Relaxed structures from a DFT study of self-trapped holes (a peroxide at charge +2) in amorphous InGaZnO4 (cooled at 3 K/ps)

They can include metastable forms and reference structures, such as a clean host or a free molecule. Learned potentials proposed many of the starting structures, and made any amorphous part.

A periodic cell (24 Ga, 24 In, 96 O and 24 Zn atoms), relaxed in r2SCAN:
168
Lattice="12.8569 0 0 0 12.8569 0 0 0 12.8569" pbc="T T T"
O 3.706 0.101 0.243
Ga 2.22 1.164 0.155
In 8.023 3.051 0.222
Zn 2.496 11.247 0.319
O 0.989 12.605 0.35
Zn 10.169 12.853 0.514
O 7.02 9.414 0.631
O 6.42 4.608 0.744
O 11.083 6.181 0.854
O 8.188 6.852 0.906
In 5.5 0.841 0.983
Ga 4.604 4.328 0.974
Zn 3.907 8.834 0.986
O 1.021 5.423 1.218
O 0.166 8.777 1.189
Zn 0.336 3.57 1.28
Zn 7.464 11.195 1.263
In 11.119 10.093 1.396
O 4.311 2.587 1.595
O 7.246 1.762 1.679
O 1.476 1.998 1.69
O 9.339 4.011 1.712
Zn 12.755 6.989 1.719
O 9.31 11.552 1.736
Ga 7.025 8.219 2.032
O 2.819 10.306 2.05
O 11.182 0.736 2.053
O 6.005 12.037 2.17
Zn 10.375 2.435 2.288
O 3.989 5.478 2.252
In 0.292 0.221 2.371
In 7.743 5.291 2.403
Ga 10.8 5.228 2.52
O 5.109 8.911 2.501
Ga 2.187 5.595 2.588
O 12.754 11.055 2.703
O 11.844 3.674 2.801
In 1.25 9.305 2.92
O 6.486 6.766 3.127
In 4.51 11.052 3.126
In 3.007 2.191 3.243
O 2.337 7.385 3.185
O 8.232 8.974 3.193
Ga 7.39 2.2 3.432
O 12.162 6.29 3.416
O 10.943 9.312 3.366
Zn 9.671 12.636 3.376
In 4.467 7.186 3.513
O 3.504 0.086 3.577
O 9.45 5.986 3.606
O 1.916 4.082 3.696
O 9.161 1.75 3.794
O 6.997 3.945 3.843
Zn 9.813 7.9 3.872
O 0.926 1.019 4.334
Zn 0.057 3.792 4.516
O 6.347 1.234 4.576
Ga 7.847 9.99 4.623
In 11.902 10.578 4.723
O 6.035 10.669 4.753
O 8.547 11.698 4.787
O 11.083 12.569 4.828
O 0.553 8.756 4.898
Zn 6.134 5.163 5.066
O 3.705 2.661 5.191
O 4.289 5.897 5.162
O 3.36 10.38 5.238
In 2.469 12.601 5.319
In 12.647 6.859 5.358
O 0.928 11.238 5.375
Zn 9.777 2.382 5.462
Zn 2.804 4.473 5.48
Ga 12.386 0.796 5.579
Zn 9.503 5.806 5.621
O 11.837 2.582 5.709
Ga 5.375 2.236 5.794
O 10.665 7.377 5.829
In 6.777 12.38 5.833
O 0.734 5.114 5.924
O 5.364 8.197 5.995
O 7.559 6.12 6.146
O 8.274 8.948 6.084
Ga 1.755 9.668 6.059
Ga 4.902 9.948 6.129
O 9.535 4.052 6.451
Zn 9.882 12.156 6.482
O 5.891 3.834 6.607
Ga 4.044 6.786 6.831
O 11.092 10.545 6.771
Ga 6.958 7.738 6.884
O 2.721 8.103 6.903
Zn 10.087 8.875 7.048
O 5.938 1.02 7.093
O 9.777 1.317 7.134
O 12.597 0.091 7.267
O 2.852 0.224 7.256
O 3.099 5.082 7.395
O 5.462 11.101 7.416
In 7.746 4.469 7.538
O 8.16 11.911 7.471
O 0.926 9.861 7.734
In 11.228 3.106 7.79
Zn 4.524 3.859 8.041
O 5.474 6.592 8.018
Ga 12.509 11.216 8.065
Zn 1.298 0.934 8.233
In 1.079 4.999 8.195
In 8.047 0.997 8.338
O 11.816 5.033 8.34
In 4.53 0.278 8.534
O 0.467 2.694 8.508
O 7.414 8.477 8.538
O 0.584 7.068 8.57
Ga 1.823 8.354 8.557
In 7.045 10.66 8.846
O 7.609 2.923 8.862
O 8.694 5.716 8.89
O 3.925 2.269 8.987
O 10.338 8.28 8.971
Zn 11.612 6.768 9.191
Ga 8.719 7.461 9.367
O 1.071 12.211 9.449
O 2.919 9.408 9.544
O 6.434 12.757 9.542
O 11.656 10.979 9.704
Ga 5.047 6.341 9.796
O 10.614 3.076 9.875
O 5.174 4.489 9.886
O 3.297 6.846 10.061
Ga 2.326 11.034 10.05
O 8.901 0.56 10.268
O 1.69 4.573 10.269
Zn 9.648 4.703 10.287
O 3.794 12.139 10.275
O 5.656 9.968 10.365
Zn 6.717 3.46 10.456
O 8.355 10.345 10.515
In 0.21 2.89 10.626
In 3.411 3.353 10.671
Ga 10.261 1.609 10.931
In 10.32 9.976 10.855
O 12.007 1.097 11.046
Zn 3.956 8.62 11.024
Ga 7.258 0.45 11.115
O 10.777 6.153 11.09
O 8.479 7.453 11.196
O 5.804 7.165 11.28
In 12.741 12.047 11.311
Ga 5.026 11.387 11.441
O 2.001 2.044 11.467
O 8.12 4.441 11.495
In 7.067 8.966 11.512
Ga 2.408 6.086 11.566
O 1.339 10.443 11.608
O 0.645 6.799 11.67
O 6.519 2.016 11.802
Ga 12.187 5.623 12.184
Zn 7.06 5.972 12.22
O 3.557 4.691 12.313
Zn 1.136 8.616 12.321
O 6.481 12.177 12.348
O 12.373 3.828 12.365
O 4.049 10.19 12.423
O 11.107 11.377 12.477
O 9.573 1.679 12.646
Ga 9.74 7.123 12.604
O 2.929 7.732 12.607
O 10.436 8.823 12.635

A periodic cell (24 Ga, 24 In, 96 O and 24 Zn atoms, charge +2), relaxed in r2SCAN:
168
Lattice="12.8569 0 0 0 12.8569 0 0 0 12.8569" pbc="T T T"
Ga 2.259 1.143 0.199
In 8.008 3.107 0.223
Zn 2.494 11.236 0.226
O 3.723 0.058 0.261
O 0.983 12.591 0.334
Zn 10.162 0.059 0.505
O 6.858 9.416 0.481
O 6.355 4.666 0.717
In 5.549 0.856 0.899
Ga 4.53 4.37 0.93
O 8.094 6.864 0.862
Zn 3.849 8.8 0.892
O 0.91 5.347 1.074
O 11.028 6.34 1.148
O 0.087 8.812 1.227
Zn 7.508 11.097 1.224
Zn 0.307 3.461 1.373
In 11.038 10.163 1.387
O 4.263 2.59 1.475
O 7.259 1.798 1.658
O 1.477 1.936 1.728
O 9.336 4.049 1.744
O 9.338 11.578 1.716
Ga 6.923 8.228 1.898
O 2.799 10.32 1.97
O 11.185 0.736 2.069
O 6.085 12.049 2.098
O 3.788 5.484 2.171
Zn 10.358 2.444 2.284
In 0.288 0.159 2.361
In 7.753 5.33 2.406
Zn 11.991 7.59 2.372
O 5.033 8.863 2.401
Ga 1.936 5.668 2.536
Ga 10.826 5.218 2.693
O 8.138 9.233 2.845
O 12.722 11 2.816
O 11.817 3.64 2.9
In 1.306 9.29 2.91
In 4.514 11.107 2.939
O 6.496 6.82 3.108
In 3.044 2.213 3.195
O 2.288 7.402 3.178
O 10.931 9.065 3.315
Ga 7.407 2.219 3.416
In 4.426 7.1 3.395
Zn 9.658 12.663 3.389
O 3.502 0.071 3.531
O 12.349 6.174 3.603
O 1.853 4.109 3.663
O 9.47 6.081 3.678
O 9.172 1.757 3.804
O 6.974 3.962 3.799
Zn 9.411 8.045 4.033
O 0.916 0.919 4.308
Ga 7.654 10.102 4.35
O 6.333 1.248 4.531
Zn 0.073 3.69 4.602
O 5.872 10.72 4.65
O 8.438 11.728 4.711
In 11.878 10.425 4.764
O 0.556 8.796 4.946
O 11.027 12.401 4.876
O 3.74 2.694 5.116
Zn 6.202 5.174 5.084
O 4.344 5.908 5.119
O 3.221 10.373 5.302
In 2.477 12.536 5.266
Zn 9.832 2.448 5.445
Zn 2.867 4.488 5.389
Ga 12.42 0.579 5.545
O 8.262 8.81 5.509
In 12.797 6.815 5.567
Ga 5.405 2.281 5.745
O 11.873 2.401 5.736
Zn 9.642 5.851 5.688
O 0.767 11.366 5.673
In 6.704 12.395 5.789
O 5.407 8.237 6.024
O 0.758 4.956 6.059
O 7.626 6.117 6.143
O 10.843 7.337 6.092
Ga 4.833 9.958 6.079
Ga 1.687 9.704 6.177
O 9.609 4.072 6.409
Zn 9.803 11.972 6.453
O 5.972 3.835 6.597
Ga 7.137 7.829 6.658
Ga 4.158 6.808 6.775
O 2.729 8.012 6.888
O 11.184 10.467 6.871
O 5.927 1.056 7.07
O 9.693 1.224 7.083
O 2.872 0.242 7.187
O 3.211 5.003 7.34
O 5.453 11.125 7.336
O 12.454 0.269 7.414
O 8.113 11.897 7.41
In 7.881 4.486 7.532
Zn 10.964 8.645 7.504
In 11.373 2.248 7.874
O 0.961 9.795 7.878
Zn 4.632 3.795 8.034
O 5.475 6.598 8.045
O 0.294 7.353 8.026
In 1.319 4.653 8.148
Ga 12.58 11.271 8.115
Zn 1.428 0.938 8.254
In 7.956 1.01 8.285
O 7.71 8.531 8.285
In 4.525 0.261 8.499
O 0.502 2.697 8.574
O 12.659 6.083 8.624
Ga 2.001 8.172 8.597
O 8.959 5.734 8.829
In 7.065 10.65 8.769
O 7.606 2.956 8.855
O 3.832 2.252 8.96
Ga 8.829 7.469 9.321
O 10.556 8.262 9.383
O 1.104 12.19 9.389
O 2.998 9.363 9.541
O 6.43 12.772 9.498
Ga 4.878 6.318 9.729
O 11.652 11.04 9.717
O 10.73 3.124 9.78
O 3.018 6.784 9.829
O 5.106 4.475 9.892
Ga 2.33 10.971 10.011
O 8.893 0.645 10.216
Zn 11.823 6.947 10.161
O 3.782 12.114 10.237
O 1.642 4.517 10.301
Zn 9.661 4.702 10.338
O 5.678 9.971 10.256
Zn 6.688 3.469 10.441
O 8.36 10.336 10.444
In 3.416 3.305 10.702
In 0.189 2.928 10.787
O 11.993 1.1 10.918
Ga 10.251 1.674 10.908
In 10.313 10.038 10.884
Zn 4.011 8.619 11.022
Ga 7.257 0.472 11.072
O 8.404 7.376 11.133
O 5.621 7.196 11.194
In 12.752 12.066 11.3
In 7.069 8.948 11.399
Ga 5.052 11.367 11.372
O 1.992 2.028 11.516
O 8.08 4.45 11.462
O 10.725 5.994 11.48
Ga 2.289 6.076 11.501
O 0.447 6.83 11.568
O 1.31 10.417 11.561
O 6.502 2.022 11.794
O 3.522 4.76 12.235
Zn 6.964 5.989 12.153
O 6.485 12.176 12.277
Zn 1.041 8.614 12.389
O 4.049 10.172 12.352
O 12.246 3.778 12.504
O 2.825 7.709 12.484
O 11.104 11.422 12.473
O 9.588 1.744 12.622
Ga 12.266 5.629 12.7
Ga 9.665 7.121 12.667
O 10.34 8.841 12.658

A periodic cell (24 Ga, 24 In, 96 O and 24 Zn atoms, charge +2), relaxed in HSE06:
168
Lattice="12.8569 0 0 0 12.8569 0 0 0 12.8569" pbc="T T T"
Ga 2.248 1.157 0.21
In 8.008 3.098 0.223
Zn 2.506 11.259 0.236
O 3.712 0.081 0.273
O 0.976 12.609 0.343
Zn 10.177 0.064 0.521
O 6.862 9.406 0.465
O 6.349 4.665 0.709
In 5.548 0.852 0.887
Ga 4.528 4.364 0.921
O 8.099 6.864 0.854
Zn 3.857 8.828 0.885
O 0.893 5.344 1.097
O 11.026 6.334 1.14
O 0.093 8.816 1.237
Zn 7.511 11.078 1.242
Zn 0.298 3.463 1.389
In 11.048 10.17 1.384
O 4.265 2.59 1.478
O 7.239 1.808 1.657
O 1.48 1.938 1.746
O 9.319 4.047 1.745
O 9.35 11.574 1.724
Ga 6.911 8.229 1.887
O 2.808 10.332 1.985
O 11.194 0.747 2.078
O 6.068 12.042 2.075
O 3.786 5.475 2.163
Zn 10.351 2.449 2.316
In 0.283 0.159 2.366
In 7.743 5.329 2.391
Zn 11.977 7.593 2.362
O 5.03 8.853 2.399
Ga 1.942 5.664 2.534
Ga 10.814 5.228 2.689
O 8.102 9.255 2.837
O 12.728 10.999 2.808
O 11.802 3.655 2.912
In 1.315 9.29 2.9
In 4.512 11.127 2.95
O 6.488 6.816 3.077
In 3.057 2.212 3.189
O 2.295 7.404 3.155
O 10.925 9.082 3.305
Ga 7.405 2.226 3.414
In 4.425 7.086 3.369
Zn 9.649 12.659 3.401
O 3.504 0.075 3.557
O 12.319 6.186 3.605
O 1.856 4.116 3.673
O 9.454 6.098 3.656
O 9.164 1.755 3.812
O 6.967 3.969 3.783
Zn 9.389 8.062 3.987
O 0.904 0.894 4.311
Ga 7.636 10.107 4.355
O 6.358 1.25 4.547
Zn 0.063 3.699 4.615
O 5.863 10.733 4.65
O 8.424 11.722 4.729
In 11.891 10.424 4.753
O 0.565 8.788 4.931
O 11.025 12.382 4.88
O 3.763 2.698 5.091
Zn 6.205 5.168 5.089
O 4.351 5.933 5.112
O 3.224 10.385 5.326
In 2.469 12.534 5.274
Zn 2.889 4.488 5.379
Ga 12.414 0.563 5.545
Zn 9.837 2.433 5.467
O 8.257 8.808 5.489
In 12.777 6.815 5.551
O 0.772 11.355 5.647
Ga 5.415 2.277 5.743
Zn 9.62 5.864 5.666
O 11.876 2.381 5.758
In 6.705 12.395 5.805
O 0.721 4.969 6.067
O 10.85 7.32 6.11
O 5.417 8.255 6.056
Ga 4.836 9.967 6.085
O 7.615 6.125 6.154
Ga 1.686 9.703 6.168
O 9.565 4.081 6.365
Zn 9.803 11.946 6.46
O 5.973 3.83 6.595
Ga 7.148 7.838 6.653
Ga 4.164 6.821 6.769
O 2.741 8.023 6.891
O 11.197 10.459 6.867
O 5.923 1.051 7.066
O 9.706 1.222 7.11
O 2.882 0.255 7.182
O 3.188 4.99 7.324
O 5.481 11.124 7.331
O 12.463 0.244 7.414
O 8.116 11.908 7.423
In 7.887 4.484 7.524
Zn 10.966 8.639 7.505
In 11.393 2.199 7.894
O 0.969 9.806 7.866
Zn 4.631 3.816 8.036
O 5.452 6.571 8.046
O 0.316 7.353 8.038
In 1.307 4.64 8.134
Ga 12.581 11.255 8.129
Zn 1.431 0.916 8.259
In 7.964 1.011 8.294
O 7.721 8.53 8.278
In 4.53 0.281 8.501
O 0.5 2.687 8.579
O 12.716 6.117 8.642
Ga 2.003 8.185 8.586
O 7.593 2.954 8.833
O 8.945 5.728 8.834
In 7.075 10.652 8.769
O 3.848 2.258 8.972
Ga 8.832 7.464 9.319
O 10.555 8.255 9.384
O 1.1 12.181 9.406
O 6.432 12.779 9.49
O 2.972 9.365 9.559
Ga 4.876 6.311 9.734
O 11.662 11.018 9.734
O 10.726 3.102 9.772
O 3.028 6.792 9.841
O 5.103 4.473 9.906
Ga 2.331 10.977 10.032
O 8.886 0.651 10.219
Zn 11.825 6.942 10.167
O 5.696 9.97 10.245
O 3.793 12.108 10.219
O 1.64 4.509 10.281
Zn 9.66 4.694 10.336
Zn 6.695 3.463 10.434
O 8.368 10.319 10.435
In 3.402 3.316 10.691
In 0.199 2.917 10.791
O 11.995 1.096 10.92
Ga 10.252 1.668 10.912
In 10.311 10.035 10.889
Zn 4.002 8.609 11.021
Ga 7.249 0.478 11.066
O 8.408 7.384 11.129
O 5.629 7.198 11.184
Ga 5.061 11.359 11.349
In 12.748 12.062 11.309
In 7.071 8.944 11.389
O 1.997 2.045 11.529
O 8.082 4.436 11.467
O 10.727 5.992 11.48
Ga 2.293 6.081 11.495
O 0.455 6.82 11.582
O 1.314 10.436 11.583
O 6.51 2.022 11.794
O 3.507 4.754 12.232
Zn 6.975 5.986 12.152
O 4.049 10.181 12.334
O 6.469 12.186 12.26
Zn 1.049 8.611 12.399
O 12.267 3.777 12.495
O 2.829 7.711 12.488
O 11.107 11.419 12.476
O 9.582 1.738 12.618
Ga 12.269 5.622 12.701
Ga 9.669 7.125 12.661
O 10.352 8.843 12.657

A periodic cell (24 Ga, 24 In, 96 O and 24 Zn atoms), relaxed in HSE06:
168
Lattice="12.8569 0 0 0 12.8569 0 0 0 12.8569" pbc="T T T"
Ga 2.215 1.178 0.168
In 8.025 3.042 0.226
O 3.699 0.123 0.255
Zn 2.505 11.273 0.328
O 0.983 12.627 0.354
Zn 10.18 0.015 0.532
O 7.014 9.407 0.619
O 6.421 4.6 0.748
O 11.088 6.172 0.826
O 8.202 6.852 0.892
In 5.498 0.838 0.983
Ga 4.608 4.318 0.976
Zn 3.92 8.87 0.983
O 1.034 5.404 1.235
O 0.172 8.783 1.198
Zn 0.33 3.569 1.284
Zn 7.457 11.192 1.257
In 11.132 10.106 1.403
O 4.313 2.581 1.604
O 7.23 1.77 1.683
O 1.48 1.996 1.71
O 9.33 4.012 1.709
Zn 12.774 6.976 1.675
O 9.306 11.566 1.735
Ga 7.026 8.226 2.028
O 11.192 0.756 2.061
O 2.823 10.321 2.064
O 5.984 12.03 2.156
Zn 10.377 2.45 2.326
O 3.988 5.46 2.255
In 0.287 0.223 2.373
In 7.742 5.292 2.393
Ga 10.793 5.244 2.5
O 5.104 8.912 2.512
Ga 2.193 5.583 2.6
O 12.761 11.059 2.693
O 11.838 3.699 2.811
In 1.258 9.308 2.91
O 6.478 6.766 3.085
In 4.508 11.063 3.14
In 3.021 2.186 3.246
O 2.345 7.378 3.17
O 8.217 8.978 3.199
Ga 7.388 2.209 3.433
O 12.132 6.334 3.377
O 10.924 9.353 3.368
Zn 9.653 12.635 3.385
In 4.469 7.17 3.484
O 3.511 0.087 3.615
O 9.443 5.992 3.587
O 1.922 4.074 3.708
O 9.156 1.757 3.803
O 7 3.955 3.834
Zn 9.82 7.91 3.857
O 0.912 0.991 4.34
Zn 0.058 3.788 4.53
O 6.377 1.24 4.598
Ga 7.833 9.989 4.629
In 11.909 10.587 4.715
O 6.027 10.68 4.758
O 8.53 11.694 4.803
O 11.077 12.56 4.826
O 0.565 8.749 4.873
Zn 6.135 5.152 5.079
O 3.73 2.671 5.173
O 4.299 5.919 5.158
In 12.639 6.863 5.303
O 3.359 10.383 5.259
In 2.455 12.593 5.331
O 0.933 11.221 5.356
Zn 9.778 2.374 5.481
Zn 2.822 4.477 5.474
Ga 12.375 0.782 5.582
Zn 9.488 5.803 5.599
O 11.841 2.567 5.725
Ga 5.382 2.229 5.798
O 10.671 7.367 5.795
O 0.715 5.142 5.909
In 6.77 12.375 5.852
O 5.363 8.206 6.022
Ga 1.752 9.658 6.047
O 8.263 8.939 6.077
Ga 4.903 9.951 6.134
O 7.555 6.116 6.161
O 9.537 4.054 6.452
Zn 9.87 12.143 6.479
O 5.902 3.824 6.612
Ga 4.044 6.797 6.83
O 11.09 10.537 6.758
Ga 6.955 7.736 6.891
O 2.714 8.104 6.906
Zn 10.087 8.86 7.021
O 5.916 1.004 7.089
O 9.774 1.306 7.141
O 12.597 0.058 7.258
O 2.852 0.239 7.252
O 3.09 5.083 7.383
O 5.478 11.089 7.418
In 7.761 4.458 7.538
O 8.149 11.914 7.483
O 0.906 9.853 7.714
In 11.242 3.104 7.798
Zn 4.531 3.873 8.047
O 5.458 6.588 8.024
Ga 12.487 11.195 8.067
Zn 1.28 0.909 8.234
In 1.085 5.014 8.197
In 8.057 0.989 8.348
O 11.839 5.017 8.331
In 4.522 0.299 8.541
O 0.453 2.672 8.524
Ga 1.802 8.37 8.543
O 7.415 8.476 8.536
O 0.603 7.059 8.615
O 7.586 2.905 8.84
In 7.039 10.657 8.849
O 8.663 5.709 8.904
O 10.332 8.244 8.915
O 3.937 2.28 9.002
Zn 11.609 6.761 9.164
Ga 8.722 7.46 9.357
O 1.063 12.197 9.462
O 6.428 12.754 9.542
O 2.881 9.405 9.557
O 11.657 10.953 9.719
Ga 5.059 6.335 9.805
O 10.584 3.069 9.854
O 5.176 4.488 9.896
O 3.321 6.841 10.093
Ga 2.323 11.036 10.072
O 8.894 0.559 10.269
O 1.693 4.565 10.255
Zn 9.641 4.705 10.293
O 3.801 12.129 10.262
Zn 6.726 3.453 10.45
O 5.666 9.956 10.369
O 8.354 10.334 10.51
In 0.231 2.874 10.627
In 3.404 3.368 10.666
Ga 10.258 1.612 10.922
In 10.306 10.019 10.896
O 12.002 1.096 11.035
Zn 3.948 8.621 11.019
Ga 7.25 0.455 11.11
O 10.786 6.153 11.074
O 8.509 7.476 11.186
O 5.84 7.154 11.274
In 12.74 12.053 11.314
Ga 5.036 11.381 11.423
O 2.013 2.06 11.483
O 8.12 4.426 11.504
In 7.075 8.953 11.506
Ga 2.427 6.094 11.586
O 1.339 10.462 11.627
O 0.664 6.784 11.711
O 6.529 2.015 11.804
Ga 12.187 5.61 12.157
Zn 7.077 5.963 12.23
O 12.391 3.822 12.348
O 3.56 4.686 12.316
Zn 1.148 8.622 12.33
O 6.471 12.183 12.338
O 4.044 10.205 12.409
O 11.114 11.388 12.487
O 9.566 1.678 12.63
Ga 9.754 7.136 12.595
O 2.941 7.745 12.616
O 10.445 8.839 12.645

A periodic cell (24 Ga, 24 In, 96 O and 24 Zn atoms, charge +1, net moment 1 μB), relaxed in r2SCAN:
168
Lattice="12.8569 0 0 0 12.8569 0 0 0 12.8569" pbc="T T T"
Ga 2.218 1.151 0.18
In 8.004 3.084 0.237
Zn 2.494 11.249 0.238
O 3.693 0.082 0.258
O 0.964 12.597 0.346
Zn 10.154 0.043 0.49
O 6.835 9.414 0.491
O 6.387 4.638 0.763
In 5.517 0.838 0.925
O 8.14 6.871 0.87
Zn 3.895 8.838 0.904
Ga 4.559 4.347 0.969
O 0.932 5.345 1.059
O 11.04 6.318 1.085
O 0.093 8.809 1.203
Zn 7.474 11.107 1.226
Zn 0.305 3.472 1.301
In 11.04 10.179 1.371
O 4.297 2.584 1.554
O 7.248 1.77 1.668
O 1.472 1.956 1.726
O 9.336 4.048 1.746
O 9.312 11.576 1.706
Ga 6.928 8.233 1.906
O 2.8 10.344 1.984
O 11.166 0.722 2.067
O 6.035 12.027 2.112
O 3.818 5.479 2.196
Zn 10.355 2.433 2.261
Zn 11.983 7.582 2.311
In 0.277 0.18 2.375
In 7.759 5.336 2.415
O 5.037 8.885 2.447
Ga 1.962 5.669 2.51
Ga 10.818 5.198 2.628
O 12.67 11.012 2.749
O 11.825 3.629 2.837
O 8.144 9.229 2.858
In 1.294 9.296 2.878
In 4.489 11.097 3.033
O 6.493 6.824 3.102
In 3.019 2.22 3.224
O 2.288 7.402 3.169
O 10.934 9.054 3.301
Ga 7.379 2.222 3.418
In 4.419 7.115 3.418
Zn 9.656 12.67 3.371
O 12.318 6.154 3.537
O 3.489 0.09 3.57
O 1.86 4.14 3.687
O 9.485 6.057 3.681
O 9.152 1.772 3.794
O 6.996 3.971 3.825
Zn 9.411 8.026 3.987
O 0.891 0.963 4.325
Ga 7.7 10.103 4.376
O 6.323 1.258 4.55
Zn 0.071 3.738 4.542
In 11.877 10.472 4.722
O 5.928 10.719 4.684
O 8.465 11.741 4.715
O 0.537 8.749 4.884
O 11.042 12.474 4.853
O 3.72 2.711 5.148
Zn 6.161 5.164 5.085
O 4.332 5.928 5.146
O 3.299 10.36 5.268
In 2.447 12.564 5.3
Zn 2.834 4.507 5.443
Zn 9.777 2.403 5.453
In 12.769 6.819 5.464
O 8.3 8.78 5.516
O 0.862 11.241 5.455
Ga 12.366 0.719 5.568
O 11.84 2.522 5.704
Zn 9.627 5.832 5.691
Ga 5.378 2.27 5.775
In 6.733 12.406 5.811
O 0.699 5.009 6.066
O 7.635 6.095 6.124
O 10.857 7.283 6.136
O 5.419 8.227 6.059
Ga 1.72 9.655 6.082
Ga 4.876 9.955 6.103
O 9.634 4.054 6.505
Zn 9.863 12.076 6.469
O 5.935 3.842 6.609
Ga 7.145 7.808 6.667
Ga 4.135 6.806 6.832
O 11.141 10.499 6.795
O 2.705 8.033 6.874
O 5.927 1.051 7.08
O 9.783 1.319 7.133
O 2.845 0.245 7.223
O 12.575 0.14 7.302
O 3.159 5.065 7.371
Zn 10.775 8.725 7.406
O 5.493 11.125 7.354
O 8.163 11.928 7.418
In 7.8 4.506 7.563
In 11.23 2.961 7.781
O 0.86 9.759 7.751
Zn 4.567 3.839 8.044
O 5.517 6.566 8.05
Ga 12.577 11.262 8.087
Zn 1.32 0.971 8.225
In 1.189 4.92 8.22
In 8.037 1.013 8.312
O 7.744 8.543 8.268
In 4.522 0.28 8.509
O 0.456 2.735 8.537
O 0.573 6.979 8.53
Ga 1.852 8.265 8.544
O 11.808 4.994 8.65
In 7.09 10.662 8.78
O 7.617 2.94 8.853
O 8.827 5.726 8.881
O 3.874 2.262 8.974
Ga 8.858 7.474 9.319
O 10.58 8.236 9.281
O 1.094 12.189 9.404
O 2.914 9.38 9.502
O 6.447 12.763 9.499
O 11.643 11.025 9.684
Ga 5.014 6.301 9.784
O 10.65 3.134 9.861
O 5.162 4.452 9.901
Zn 11.984 6.815 9.855
O 3.248 6.822 10.019
Ga 2.33 10.998 10.042
O 5.683 9.932 10.242
O 3.802 12.11 10.238
O 8.899 0.62 10.258
O 1.682 4.561 10.299
Zn 9.694 4.768 10.373
O 8.374 10.324 10.448
Zn 6.73 3.456 10.454
In 0.19 2.939 10.706
In 3.42 3.322 10.693
Ga 10.263 1.654 10.931
In 10.337 9.985 10.855
O 12.004 1.117 11.005
Zn 3.933 8.577 10.984
Ga 7.248 0.458 11.084
O 8.488 7.423 11.135
O 5.761 7.16 11.255
In 12.738 12.066 11.285
O 10.82 6.086 11.375
In 7.081 8.928 11.41
Ga 5.066 11.329 11.353
O 1.984 2.049 11.501
O 8.108 4.449 11.497
Ga 2.367 6.079 11.548
O 0.537 6.817 11.546
O 1.307 10.426 11.582
O 6.509 2.011 11.806
Zn 7.019 5.97 12.205
O 3.557 4.713 12.28
O 4.027 10.16 12.317
O 6.472 12.158 12.286
O 12.271 3.809 12.436
Zn 1.059 8.592 12.366
O 11.088 11.42 12.444
Ga 12.312 5.659 12.609
Ga 9.721 7.128 12.627
O 2.848 7.715 12.579
O 9.592 1.743 12.651
O 10.358 8.859 12.665
